Relaxed crystal structures

Ni3InGa2 (P6/mmm), relaxed in PBEsol:
{"group": "P6/mmm", "cell": {"a": 5.097, "c": 3.9}, "sites": [["Ni", "3f", 0.5, 0, 0], ["In", "1a", 0, 0, 0], ["Ga", "2d", "1/3", "2/3", 0.5]]}

Au2Cd3In (Pmc21), relaxed in r2SCAN:
{"group": "Pmc2_1", "cell": {"a": 3.946, "b": 9.071, "c": 7.078}, "sites": [["Au", "2a", 0, 0.1144, 0], ["Au", "2b", 0.5, 0.3824, 0.4713], ["Cd", "2a", 0, 0.186, 0.6059], ["Cd", "2a", 0, 0.4261, 0.1802], ["Cd", "2b", 0.5, 0.3199, 0.8782], ["In", "2b", 0.5, 0.0875, 0.2906]]}

Mg2InSn3 (Cmmm), relaxed in r2SCAN:
{"group": "Cmmm", "cell": {"a": 4.434, "b": 15.174, "c": 4.391}, "sites": [["Mg", "4i", 0, 0.3346, 0], ["In", "2c", 0.5, 0, 0.5], ["Sn", "2a", 0, 0, 0], ["Sn", "4j", 0, 0.1743, 0.5]]}

Au2Cd3In (P3m1), relaxed in r2SCAN:
{"group": "P3m1", "cell": {"a": 4.693, "c": 6.909}, "sites": [["Cd", "1a", 0, 0, 0], ["Au", "1b", "1/3", "2/3", 0.1586], ["In", "1c", "2/3", "1/3", 0.2512], ["Cd", "1a", 0, 0, 0.5232], ["Cd", "1b", "1/3", "2/3", 0.7529], ["Au", "1c", "2/3", "1/3", 0.6564]]}

AuCd2 (P63/mmc), relaxed in r2SCAN:
{"group": "P6_3/mmc", "cell": {"a": 4.819, "c": 5.878}, "sites": [["Au", "2c", "1/3", "2/3", 0.25], ["Cd", "2a", 0, 0, 0], ["Cd", "2d", "1/3", "2/3", 0.75]]}
